Relaxed point defects in TiB2O5 (P21/c)

Each is one defect in a periodic cell, named by the atoms that it adds and removes. Nearby atoms may have rearranged, and its site needn't be the most stable one. Unless it was free, the lattice is the bulk crystal's, which may come from another functional.

O in place of one Ti atom (B32O81Ti15, charge -2), loosely relaxed in r2SCAN:
128
Lattice="8.519 -6.7753 0.0764 -8.519 -6.7753 -0.0764 0.0436 -6.7753 -8.7936" pbc="T T T"
O 0.975 -17.562 -8.581
O -3.29 -10.805 -8.605
O 0.94 -10.829 -8.622
O 5.211 -10.877 -8.517
B -6.471 -11.707 -8.274
O -2.731 -15.136 -8.243
O 5.689 -15.079 -8.237
O 1.518 -15.043 -8.245
B -2.224 -11.707 -8.187
B 2.018 -11.671 -8.16
B 6.365 -11.692 -8.068
O 1.562 -8.405 -8.14
O -7.065 -12.871 -7.83
O -2.87 -12.838 -7.53
O 1.396 -12.795 -7.465
Ti -4.234 -9.458 -7.392
Ti -0.107 -9.44 -7.387
Ti -0.012 -16.255 -7.285
B -2.251 -14.133 -7.296
B 2.019 -14.093 -7.273
O 5.825 -12.849 -7.337
Ti 4.268 -9.51 -7.294
O -0.817 -7.722 -7.325
B -2.19 -7.443 -7.302
B 2.022 -7.264 -7.341
O -1.302 -17.807 -7.202
O -5.075 -14.084 -7.204
O -0.837 -14.098 -7.174
O 3.448 -14.052 -7.165
O -5.519 -11.182 -7.247
O -1.281 -11.188 -7.187
O 2.952 -11.122 -7.165
O 0.981 -17.188 -6.083
O -3.382 -10.819 -6.051
O -2.914 -7.827 -6.054
O -2.939 -14.509 -6.037
O 1.372 -14.498 -6.011
O 0.86 -10.781 -5.993
B -6.173 -10.674 -6.023
O 5.118 -10.728 -5.999
Ti -4.198 -12.839 -5.94
Ti 0.072 -12.824 -5.881
B -1.962 -10.792 -5.922
B 2.268 -10.738 -5.902
O 1.381 -7.616 -5.941
Ti 4.383 -12.864 -5.836
B 6.588 -10.737 -5.826
O -5.499 -9.387 -5.806
O -1.375 -16.166 -5.731
O -1.386 -9.502 -5.692
O 2.836 -9.388 -5.747
O 0.775 -6.278 -5.432
B -1.984 -15.063 -5.05
B 2.318 -15.044 -5.041
O -1.466 -11.753 -4.961
O -5.726 -11.652 -5.021
B -2.03 -8.388 -5.011
B 2.32 -8.291 -4.965
O 2.822 -11.671 -4.933
O 7.014 -11.597 -4.824
O -0.902 -14.193 -4.622
O 3.384 -14.166 -4.625
O 3.369 -7.416 -4.56
O -1.004 -7.586 -4.426
O -3.305 -12.92 -4.153
O 0.957 -12.888 -4.154
O -3.28 -6.151 -4.162
O 1.009 -6.199 -4.092
O -2.905 -8.724 -3.895
O 1.485 -8.653 -3.854
O -6.993 -8.591 -3.925
B -2.227 -12.046 -3.757
B 2.041 -12.012 -3.756
O 5.727 -8.629 -3.814
B -2.208 -5.212 -3.786
B 2.111 -5.158 -3.738
O 1.363 -4.095 -3.101
O -2.886 -10.932 -3.049
O 1.393 -10.9 -3.032
Ti 0.022 -14.252 -2.918
O 5.613 -10.892 -2.948
B -6.552 -9.561 -2.944
B -2.335 -9.608 -2.896
B 1.972 -9.587 -2.862
Ti -0.084 -7.607 -2.915
Ti -4.253 -7.48 -2.948
O 2.99 -12.571 -2.78
O -1.26 -12.537 -2.764
O -5.142 -9.599 -2.817
O -0.907 -9.599 -2.802
O 3.388 -9.589 -2.756
B 6.219 -9.577 -2.837
Ti 4.304 -7.474 -2.849
O -1.259 -5.726 -2.761
O 7.634 -9.586 -2.729
O 3.027 -5.676 -2.733
O -3.004 -9.144 -1.653
O -3.387 -6.223 -1.66
O 0.893 -12.993 -1.643
O 1.275 -9.126 -1.632
O 5.501 -9.082 -1.618
B -6.21 -6.19 -1.596
O 0.881 -6.138 -1.64
O 1.27 -2.342 -1.625
B -1.938 -12.974 -1.511
Ti -4.271 -10.888 -1.514
Ti 0.003 -10.853 -1.457
Ti 4.26 -10.838 -1.462
B -1.968 -6.199 -1.549
B 2.281 -6.16 -1.512
O 5.157 -6.218 -1.544
Ti -0.026 -4.142 -1.517
O -1.391 -7.514 -1.353
O 2.871 -7.48 -1.365
O -5.624 -7.49 -1.333
O 7.161 -7.511 -1.264
B -2.022 -8.654 -0.667
B -6.281 -8.642 -0.677
O -5.71 -5.145 -0.705
B 2.227 -8.595 -0.632
B 6.463 -8.625 -0.613
O -1.485 -5.265 -0.558
O -1.437 -12.023 -0.542
O 2.796 -5.242 -0.515
O -5.189 -9.537 -0.324
O -0.942 -9.529 -0.321
O -1.027 -2.798 -0.312
O 3.312 -9.478 -0.223

O in place of one Ti atom (B32O81Ti15, charge -4), loosely relaxed in r2SCAN:
128
Lattice="8.519 -6.7753 0.0764 -8.519 -6.7753 -0.0764 0.0436 -6.7753 -8.7936" pbc="T T T"
O 0.976 -17.601 -8.575
O -3.278 -10.801 -8.603
O 0.965 -10.807 -8.611
O 5.219 -10.867 -8.523
O -2.719 -15.112 -8.259
O 1.53 -8.371 -8.278
O 5.685 -15.091 -8.234
O 1.524 -15.048 -8.24
B -6.482 -11.763 -8.234
B -2.211 -11.7 -8.164
B 2.026 -11.668 -8.163
B 6.361 -11.692 -8.077
O -7.063 -12.9 -7.738
O -2.887 -12.82 -7.52
O 1.393 -12.793 -7.489
O 5.807 -12.854 -7.363
Ti -4.206 -9.461 -7.372
Ti -0.023 -16.269 -7.304
B -2.266 -14.11 -7.298
B 2.027 -14.083 -7.275
Ti 4.257 -9.493 -7.28
Ti 0.009 -9.341 -7.303
O -0.835 -7.686 -7.347
B -2.197 -7.439 -7.311
B 1.94 -7.367 -7.279
O -1.293 -17.838 -7.199
O -5.1 -14.184 -7.214
O -0.847 -14.067 -7.166
O 3.454 -14.036 -7.166
O -5.509 -11.219 -7.213
O -1.256 -11.173 -7.173
O 2.969 -11.138 -7.171
O 1.009 -17.105 -6.106
O -3.354 -10.728 -6.07
O 1.32 -7.981 -6.095
O -2.9 -7.823 -6.05
O -2.96 -14.517 -6.05
O 1.395 -14.454 -6.004
O 0.906 -10.801 -5.965
O 5.126 -10.781 -6.005
B -6.162 -10.669 -6.002
Ti -4.313 -12.881 -5.949
Ti 0.07 -12.811 -5.887
B -1.939 -10.756 -5.927
B 2.321 -10.779 -5.888
O -1.4 -16.159 -5.773
Ti 4.401 -12.858 -5.833
B 6.577 -10.742 -5.829
O -5.488 -9.37 -5.821
O -1.332 -9.48 -5.665
O 2.976 -9.496 -5.652
O 0.614 -5.865 -5.337
B -2.004 -15.064 -5.068
B 2.232 -8.365 -5.077
B 2.332 -15.034 -5.045
O -1.487 -11.748 -4.964
O -5.712 -11.6 -4.969
B -1.992 -8.369 -5.005
O 2.832 -11.754 -4.941
O 6.99 -11.527 -4.776
O -0.916 -14.201 -4.633
O 3.406 -14.181 -4.605
O 3.274 -7.403 -4.628
O -0.993 -7.544 -4.43
O -3.343 -12.928 -4.174
O -3.264 -6.146 -4.15
O 0.947 -12.899 -4.132
O 1.014 -6.166 -4.058
O -6.995 -8.607 -3.958
O -2.872 -8.725 -3.896
O 1.473 -8.687 -3.876
B -2.258 -12.058 -3.773
O 5.703 -8.64 -3.834
B -2.215 -5.189 -3.758
B 2.047 -12.037 -3.747
B 2.069 -5.17 -3.718
O -2.903 -10.94 -3.059
O 1.354 -4.088 -3.075
O 1.411 -10.912 -3.036
B -6.552 -9.564 -2.967
Ti -0.012 -7.541 -2.96
Ti 0.008 -14.267 -2.923
O 5.595 -10.882 -2.918
B -2.317 -9.624 -2.899
B 1.973 -9.588 -2.879
Ti -4.22 -7.488 -2.942
Ti 4.254 -7.471 -2.891
O -1.286 -12.56 -2.782
O 3.003 -12.558 -2.766
O -0.901 -9.655 -2.804
O -5.14 -9.602 -2.833
O 3.388 -9.575 -2.758
B 6.202 -9.561 -2.833
O 7.619 -9.559 -2.736
O -1.255 -5.684 -2.74
O 3.013 -5.687 -2.723
O -2.991 -9.141 -1.662
O 1.27 -2.326 -1.669
O 0.898 -12.997 -1.636
O 1.283 -9.138 -1.633
O 5.503 -9.073 -1.612
B -6.202 -6.196 -1.592
O -3.369 -6.221 -1.646
O 5.143 -6.228 -1.554
O 0.887 -6.131 -1.589
B -1.956 -12.981 -1.524
Ti -4.269 -10.885 -1.512
Ti 0.009 -10.857 -1.466
B -1.947 -6.195 -1.537
B 2.282 -6.161 -1.493
Ti -0.032 -4.113 -1.482
Ti 4.25 -10.839 -1.441
O -5.604 -7.498 -1.38
O -1.369 -7.508 -1.363
O 2.868 -7.488 -1.356
O 7.16 -7.506 -1.256
B -6.274 -8.635 -0.733
B -2.005 -8.636 -0.679
O -5.705 -5.188 -0.667
O -1.449 -12.019 -0.562
B 2.23 -8.61 -0.628
B 6.481 -8.634 -0.605
O -1.471 -5.268 -0.53
O 2.814 -5.245 -0.509
O -5.193 -9.535 -0.338
O -0.937 -9.53 -0.328
O -1.002 -2.783 -0.299
O 3.306 -9.498 -0.216

O in place of one Ti atom (B32O81Ti15, charge +1, atomic moments summing to 0.9 μB), loosely relaxed in r2SCAN:
128
Lattice="8.519 -6.7753 0.0764 -8.519 -6.7753 -0.0764 0.0436 -6.7753 -8.7936" pbc="T T T"
O 0.996 -17.562 -8.573
O -3.269 -10.786 -8.567
O 1.003 -10.807 -8.544
O 5.218 -10.832 -8.542
O -2.731 -15.135 -8.255
O 1.503 -15.048 -8.261
O 5.76 -15.032 -8.251
O 1.495 -8.31 -8.253
B -6.464 -11.705 -8.239
B -2.209 -11.719 -8.192
B 2.068 -11.708 -8.111
B 6.321 -11.662 -8.082
O -7.094 -12.833 -7.64
O -2.866 -12.848 -7.537
Ti 0.029 -16.221 -7.379
O 1.387 -12.808 -7.424
Ti -4.225 -9.491 -7.366
B -2.265 -14.141 -7.299
B 1.994 -14.116 -7.268
O 5.702 -12.793 -7.314
Ti 0.085 -9.565 -7.331
Ti 4.294 -9.459 -7.314
B 1.991 -7.327 -7.278
O -1.332 -17.789 -7.197
O -5.094 -14.128 -7.213
O -0.841 -14.144 -7.166
O 3.409 -14.085 -7.158
B 6.132 -14.138 -7.235
O -1.233 -11.25 -7.179
O -5.505 -11.191 -7.221
O -0.877 -7.471 -7.16
O 3.018 -11.194 -7.115
O 0.971 -17.268 -6.093
O -3.052 -7.899 -6.118
O 1.366 -7.905 -6.056
O 1.329 -14.568 -6.02
O -2.939 -14.54 -6.036
O -3.362 -10.809 -6.049
B -6.171 -10.746 -5.985
O 0.911 -10.747 -5.999
O 5.126 -10.675 -5.984
O -0.487 -6.764 -5.985
Ti -4.242 -12.865 -5.909
Ti 0.026 -12.87 -5.862
B -1.942 -10.809 -5.942
B 2.335 -10.743 -5.88
B 6.547 -10.667 -5.87
Ti 4.241 -12.812 -5.841
O -1.379 -9.485 -5.772
O -5.537 -9.433 -5.767
O -1.341 -16.163 -5.687
O 2.938 -9.436 -5.707
B -2.104 -8.412 -5.151
B 2.285 -15.077 -5.027
B -2.001 -15.045 -5.015
O -5.777 -11.738 -5.019
O -1.437 -11.727 -4.95
B 2.29 -8.32 -4.993
O 2.82 -11.682 -4.898
O 7.061 -11.464 -4.784
O -1.038 -7.392 -4.839
O -0.919 -14.172 -4.606
O 3.354 -14.182 -4.608
O 3.34 -7.419 -4.57
O -3.246 -6.084 -4.283
O -3.295 -12.91 -4.163
O 0.973 -12.909 -4.144
O 1.473 -8.703 -3.873
O -7.031 -8.629 -3.932
O -2.732 -8.606 -3.891
O 1.067 -6.285 -3.938
B -2.224 -12.013 -3.756
O 5.733 -8.627 -3.782
B -2.243 -5.185 -3.752
B 2.04 -12.024 -3.719
B 2.029 -5.259 -3.707
O -2.896 -10.884 -3.099
O 1.356 -4.122 -3.061
O 1.4 -10.92 -3
B -6.554 -9.587 -2.957
Ti 0.047 -14.237 -2.906
O 5.612 -10.897 -2.927
B -2.271 -9.591 -2.906
B 1.972 -9.598 -2.862
Ti -4.249 -7.498 -2.929
Ti 0.185 -7.387 -2.852
Ti 4.303 -7.449 -2.855
O 3.018 -12.553 -2.755
O -0.865 -9.651 -2.8
O -5.132 -9.579 -2.837
B 6.214 -9.579 -2.8
O -1.268 -5.788 -2.813
O -0.884 -2.847 -2.773
O -1.247 -12.484 -2.746
O 3.393 -9.598 -2.733
O 3.052 -5.656 -2.687
O -2.977 -9.111 -1.684
O -3.363 -6.274 -1.699
O 0.909 -12.991 -1.619
O 1.285 -9.096 -1.639
O 5.541 -9.108 -1.575
B -6.191 -6.194 -1.582
B -1.942 -6.231 -1.563
O 5.173 -6.204 -1.554
O 1.274 -2.356 -1.639
B -1.93 -12.963 -1.512
Ti -4.263 -10.868 -1.541
Ti -0.025 -10.866 -1.51
O 0.913 -6.159 -1.506
B 2.346 -6.153 -1.459
Ti -0.011 -4.086 -1.494
Ti 4.243 -10.827 -1.435
O -5.611 -7.507 -1.381
O -1.33 -7.499 -1.309
O 2.906 -7.485 -1.349
O 7.193 -7.507 -1.291
B -6.281 -8.628 -0.715
B -1.997 -8.625 -0.684
B 2.246 -8.6 -0.637
B 6.524 -8.614 -0.604
O -5.699 -5.202 -0.639
O -1.493 -5.215 -0.61
O -1.44 -12.045 -0.506
O 2.836 -5.249 -0.466
O -5.218 -9.528 -0.301
O -0.931 -9.537 -0.318
O 3.314 -9.494 -0.205
O -0.946 -2.747 -0.233

O in place of one Ti atom (B32O81Ti15, charge -1, atomic moments summing to 0.9 μB), loosely relaxed in r2SCAN:
128
Lattice="8.519 -6.7753 0.0764 -8.519 -6.7753 -0.0764 0.0436 -6.7753 -8.7936" pbc="T T T"
O 0.983 -17.559 -8.581
O -3.288 -10.807 -8.602
O 0.94 -10.827 -8.62
O 5.199 -10.884 -8.518
B -6.46 -11.701 -8.273
O -2.736 -15.143 -8.24
O 5.688 -15.074 -8.241
O 1.516 -15.044 -8.249
B -2.223 -11.712 -8.187
B 2.015 -11.674 -8.162
B 6.349 -11.695 -8.075
O 1.558 -8.395 -8.146
O -7.064 -12.864 -7.816
O -2.869 -12.845 -7.531
O 1.388 -12.797 -7.465
Ti -4.223 -9.459 -7.389
Ti -0.11 -9.445 -7.385
Ti 0.037 -16.246 -7.306
B -2.253 -14.142 -7.295
B 2.015 -14.09 -7.274
O 5.829 -12.847 -7.323
Ti 4.246 -9.502 -7.306
O -0.82 -7.727 -7.319
B -2.194 -7.447 -7.299
B 2.026 -7.267 -7.343
O -1.321 -17.787 -7.204
O -5.074 -14.093 -7.207
O -0.838 -14.12 -7.166
O 3.442 -14.046 -7.169
O -5.517 -11.182 -7.246
O -1.28 -11.196 -7.186
O 2.953 -11.13 -7.163
O 0.984 -17.192 -6.087
O -2.928 -7.841 -6.06
O -2.933 -14.513 -6.033
O 1.368 -14.507 -6.014
O -3.381 -10.832 -6.047
O 0.858 -10.786 -5.989
B -6.165 -10.674 -6.02
O 5.112 -10.724 -5.99
Ti 4.358 -12.858 -5.852
Ti -4.194 -12.833 -5.935
Ti 0.075 -12.816 -5.872
B -1.962 -10.799 -5.921
B 2.265 -10.74 -5.901
O 1.378 -7.615 -5.937
B 6.559 -10.71 -5.845
O -5.495 -9.387 -5.805
O 2.832 -9.388 -5.752
O -1.38 -16.165 -5.719
O -1.393 -9.506 -5.692
O 0.783 -6.287 -5.435
B -1.993 -15.046 -5.033
B 2.32 -15.046 -5.041
O -1.46 -11.756 -4.958
O -5.724 -11.655 -5.021
B -2.037 -8.388 -5.015
B 2.325 -8.294 -4.96
O 2.821 -11.671 -4.933
O 7.042 -11.537 -4.809
O -0.901 -14.194 -4.614
O 3.384 -14.161 -4.626
O 3.373 -7.421 -4.557
O -1.006 -7.582 -4.438
O -3.302 -12.918 -4.156
O 0.963 -12.893 -4.151
O -3.254 -6.125 -4.203
O 1.01 -6.204 -4.096
O -2.904 -8.714 -3.887
O 1.487 -8.656 -3.853
O -6.992 -8.592 -3.927
B -2.223 -12.045 -3.754
B 2.044 -12.013 -3.755
O 5.722 -8.625 -3.808
B -2.215 -5.201 -3.768
B 2.116 -5.154 -3.736
O -2.883 -10.93 -3.052
O 1.364 -4.096 -3.102
O 1.391 -10.904 -3.032
Ti 0.025 -14.256 -2.912
O 5.615 -10.884 -2.949
B -6.553 -9.561 -2.946
B -2.336 -9.608 -2.893
B 1.97 -9.59 -2.862
Ti -0.088 -7.616 -2.92
Ti -4.256 -7.489 -2.947
O 2.998 -12.568 -2.78
O -1.254 -12.532 -2.76
O -5.141 -9.594 -2.819
O -0.904 -9.6 -2.799
O 3.387 -9.592 -2.751
B 6.218 -9.568 -2.83
Ti 4.306 -7.468 -2.844
O -1.258 -5.721 -2.764
O 7.633 -9.587 -2.73
O 3.028 -5.677 -2.734
O -3.382 -6.231 -1.677
O 0.897 -12.98 -1.636
O -3.005 -9.152 -1.649
O 1.273 -9.129 -1.632
O 5.499 -9.082 -1.614
B -6.203 -6.186 -1.596
B -1.964 -6.204 -1.552
O 0.877 -6.15 -1.647
O 1.266 -2.337 -1.629
B -1.937 -12.975 -1.511
Ti -4.277 -10.893 -1.52
Ti 0.008 -10.869 -1.467
Ti 4.256 -10.835 -1.459
B 2.278 -6.164 -1.513
O 5.159 -6.216 -1.543
Ti -0.023 -4.141 -1.51
O -1.389 -7.522 -1.353
O 2.871 -7.482 -1.367
O -5.625 -7.491 -1.342
O 7.165 -7.512 -1.266
B -2.028 -8.658 -0.666
B -6.287 -8.638 -0.682
O -5.702 -5.149 -0.699
B 2.23 -8.598 -0.637
B 6.464 -8.624 -0.613
O -1.485 -5.269 -0.56
O -1.439 -12.025 -0.537
O 2.79 -5.245 -0.518
O -5.196 -9.538 -0.325
O -0.944 -9.535 -0.316
O -1.03 -2.8 -0.311
O 3.314 -9.477 -0.22

O in place of one Ti atom (B32O81Ti15, charge -3, atomic moments summing to 0.9 μB), loosely relaxed in r2SCAN:
128
Lattice="8.519 -6.7753 0.0764 -8.519 -6.7753 -0.0764 0.0436 -6.7753 -8.7936" pbc="T T T"
O 0.977 -17.593 -8.58
O -3.277 -10.806 -8.604
O 0.962 -10.808 -8.615
O 5.216 -10.871 -8.522
O -2.723 -15.124 -8.251
O 1.538 -8.368 -8.253
O 5.684 -15.087 -8.237
O 1.527 -15.05 -8.239
B -6.477 -11.751 -8.238
B -2.207 -11.701 -8.168
B 2.025 -11.67 -8.169
B 6.363 -11.694 -8.074
O -7.065 -12.878 -7.718
O -2.873 -12.826 -7.514
O 1.393 -12.794 -7.491
O 5.812 -12.853 -7.353
Ti -4.207 -9.463 -7.377
Ti -0.024 -16.257 -7.303
B -2.255 -14.122 -7.295
B 2.027 -14.083 -7.275
Ti 4.257 -9.501 -7.278
Ti -0.007 -9.351 -7.324
O -0.833 -7.693 -7.344
B -2.199 -7.441 -7.31
B 1.945 -7.345 -7.266
O -1.293 -17.83 -7.2
O -5.091 -14.152 -7.207
O -0.838 -14.083 -7.169
O 3.455 -14.036 -7.164
O -5.504 -11.194 -7.229
O -1.255 -11.174 -7.178
O 2.971 -11.142 -7.175
O 1.006 -17.109 -6.108
O -3.358 -10.755 -6.067
O 1.333 -7.907 -6.065
O -2.902 -7.826 -6.051
O -2.95 -14.518 -6.045
O 1.394 -14.457 -6.004
Ti -4.272 -12.882 -5.952
O 0.903 -10.796 -5.973
O 5.127 -10.766 -6.006
B -6.161 -10.66 -6.018
Ti 0.076 -12.812 -5.885
B -1.939 -10.765 -5.929
B 2.317 -10.775 -5.894
O -1.39 -16.16 -5.761
Ti 4.396 -12.862 -5.834
B 6.58 -10.737 -5.83
O -5.485 -9.372 -5.811
O -1.341 -9.485 -5.67
O 2.96 -9.485 -5.67
O 0.515 -5.875 -5.303
B -1.994 -15.065 -5.058
B 2.243 -8.346 -5.072
B 2.329 -15.034 -5.041
O -1.475 -11.75 -4.965
O -5.737 -11.633 -5.009
B -2.005 -8.38 -5.006
O 2.834 -11.745 -4.944
O 6.996 -11.542 -4.786
O -0.908 -14.2 -4.627
O 3.401 -14.177 -4.605
O 3.304 -7.41 -4.621
O -1.001 -7.567 -4.41
O -3.331 -12.924 -4.176
O -3.266 -6.15 -4.153
O 0.952 -12.894 -4.135
O 0.988 -6.155 -4.082
O -2.887 -8.728 -3.895
O 1.479 -8.658 -3.863
O -6.994 -8.601 -3.948
B -2.246 -12.055 -3.772
O 5.712 -8.635 -3.824
B -2.215 -5.198 -3.762
B 2.049 -12.029 -3.75
B 2.08 -5.16 -3.73
O -2.895 -10.939 -3.056
O 1.359 -4.087 -3.086
O 1.409 -10.902 -3.041
B -6.55 -9.562 -2.961
Ti 0.011 -14.261 -2.922
O 5.599 -10.886 -2.926
B -2.324 -9.62 -2.898
B 1.976 -9.581 -2.877
Ti -0.047 -7.597 -2.928
Ti -4.227 -7.482 -2.946
Ti 4.259 -7.477 -2.892
O -1.277 -12.552 -2.778
O 3.004 -12.553 -2.767
O -5.138 -9.605 -2.826
O -0.902 -9.629 -2.802
O 3.391 -9.571 -2.76
B 6.207 -9.567 -2.83
O 7.624 -9.568 -2.731
O -1.253 -5.7 -2.746
O 3.005 -5.7 -2.744
O -2.997 -9.146 -1.658
O 1.272 -2.331 -1.658
O 0.899 -12.994 -1.634
O 1.279 -9.133 -1.634
O 5.504 -9.081 -1.61
B -6.201 -6.193 -1.593
O -3.372 -6.223 -1.647
O 5.144 -6.228 -1.561
O 0.882 -6.149 -1.612
B -1.954 -12.98 -1.525
Ti -4.266 -10.888 -1.512
Ti 0.013 -10.864 -1.461
B -1.951 -6.196 -1.54
B 2.277 -6.169 -1.508
Ti -0.033 -4.116 -1.487
Ti 4.253 -10.842 -1.444
O -5.605 -7.498 -1.379
O -1.38 -7.516 -1.361
O 2.873 -7.488 -1.359
O 7.159 -7.509 -1.264
B -6.275 -8.633 -0.721
B -2.013 -8.648 -0.673
O -5.705 -5.187 -0.668
O -1.448 -12.023 -0.558
B 2.232 -8.608 -0.629
B 6.478 -8.634 -0.606
O -1.47 -5.271 -0.536
O 2.804 -5.241 -0.526
O -5.191 -9.534 -0.329
O -0.938 -9.532 -0.327
O -1.004 -2.783 -0.297
O 3.31 -9.497 -0.223

O in place of one B atom (B31O81Ti16, charge +1, atomic moments summing to 1.8 μB), loosely relaxed in r2SCAN:
128
Lattice="8.519 -6.7753 0.0764 -8.519 -6.7753 -0.0764 0.0436 -6.7753 -8.7936" pbc="T T T"
O 0.989 -10.791 -8.564
O 0.877 -17.75 -8.539
O -3.216 -10.759 -8.541
O 5.241 -10.801 -8.496
O -2.727 -15.101 -8.292
O -6.773 -11.916 -8.307
O 1.484 -15.099 -8.231
O 5.786 -15.054 -8.205
B -2.193 -11.705 -8.158
O 1.474 -8.285 -8.215
B 2.055 -11.69 -8.137
B 6.323 -11.683 -8.086
O -2.86 -12.817 -7.479
O 1.39 -12.808 -7.451
O 5.675 -12.809 -7.384
B -2.286 -14.135 -7.309
B 1.983 -14.122 -7.267
O -7.259 -12.84 -7.295
Ti 0.033 -9.461 -7.299
Ti 4.306 -9.453 -7.284
Ti -4.173 -9.446 -7.302
Ti 0.002 -16.179 -7.235
O -5.146 -14.082 -7.221
O -0.859 -14.139 -7.18
B 6.252 -14.129 -7.214
O -1.213 -11.215 -7.155
O 3.015 -11.151 -7.161
B 1.982 -7.405 -7.211
O -1.242 -17.959 -7.147
O 3.404 -14.081 -7.144
O -5.251 -11.24 -7.058
O -0.856 -7.348 -7.137
O 0.98 -17.396 -6.085
O -2.992 -14.596 -6.084
O -2.967 -7.821 -6.055
O 1.289 -14.58 -6.03
B -6.124 -10.723 -5.971
O -3.307 -10.7 -5.993
O 0.918 -10.692 -6.033
O 5.156 -10.742 -5.964
O 1.284 -7.828 -5.986
Ti -4.271 -12.819 -5.916
Ti -0.018 -12.84 -5.916
Ti 4.303 -12.821 -5.87
B -1.899 -10.745 -5.912
B 2.336 -10.717 -5.923
B 6.569 -10.738 -5.845
O -5.553 -9.399 -5.785
Ti -0.103 -6.104 -5.757
O -1.36 -16.203 -5.74
O -1.315 -9.429 -5.746
O 2.937 -9.423 -5.689
B -2.037 -15.077 -5.071
B -2.003 -8.331 -5.059
B 2.253 -15.081 -5.042
O 2.811 -11.725 -4.992
B 2.27 -8.308 -4.995
O -5.725 -11.658 -4.941
O -1.434 -11.693 -4.938
O 7.067 -11.669 -4.84
O -0.965 -14.187 -4.662
O 3.359 -14.202 -4.657
O -0.949 -7.423 -4.612
O 3.314 -7.391 -4.605
O -3.299 -12.917 -4.198
O 0.88 -12.887 -4.231
O -3.298 -6.12 -4.178
O 0.946 -6.11 -4.115
B 1.994 -12.059 -3.861
O -2.77 -8.659 -3.877
O -7.024 -8.604 -3.92
B -2.251 -12.023 -3.779
O 1.485 -8.618 -3.798
O 5.713 -8.638 -3.826
B -2.239 -5.232 -3.731
B 2.028 -5.21 -3.697
O -2.922 -10.915 -3.085
O 1.46 -10.926 -3.124
Ti -0.026 -14.269 -2.95
O 2.882 -12.862 -2.993
O 1.388 -4.087 -2.992
O 5.676 -10.88 -2.942
B -2.299 -9.63 -2.907
B 2.019 -9.606 -2.859
B -6.538 -9.538 -2.918
Ti -4.158 -7.522 -2.906
Ti 4.255 -7.473 -2.881
Ti 0.064 -7.445 -2.88
O -1.271 -12.511 -2.772
O -0.871 -9.692 -2.811
O -5.117 -9.539 -2.791
O 3.434 -9.522 -2.755
B 6.249 -9.543 -2.834
O -1.245 -5.755 -2.764
O 7.67 -9.53 -2.73
O 2.994 -5.743 -2.719
O 0.878 -12.961 -1.66
O -2.933 -9.165 -1.657
O -3.314 -6.359 -1.689
B 2.298 -12.995 -1.626
Ti -0.022 -10.943 -1.636
O 1.316 -9.258 -1.596
O 5.581 -9.045 -1.597
O 0.892 -6.202 -1.596
O 5.147 -6.229 -1.57
O 1.287 -2.286 -1.619
B -1.96 -12.97 -1.524
Ti -4.269 -10.861 -1.497
B -1.905 -6.246 -1.533
B 2.315 -6.201 -1.481
Ti 0.006 -4.056 -1.462
Ti 4.345 -10.67 -1.385
O -1.28 -7.548 -1.352
O 2.865 -7.527 -1.314
O 7.208 -7.475 -1.257
O -5.602 -7.429 -1.256
O 2.962 -11.797 -1.184
B -1.952 -8.669 -0.659
B -6.276 -8.57 -0.679
O -1.473 -12.004 -0.561
B 2.237 -8.656 -0.599
B 6.534 -8.586 -0.586
O -1.474 -5.262 -0.557
O 2.804 -5.246 -0.51
O -5.209 -9.494 -0.281
O -0.942 -2.741 -0.256
O -0.882 -9.562 -0.243
O 3.328 -9.493 -0.134
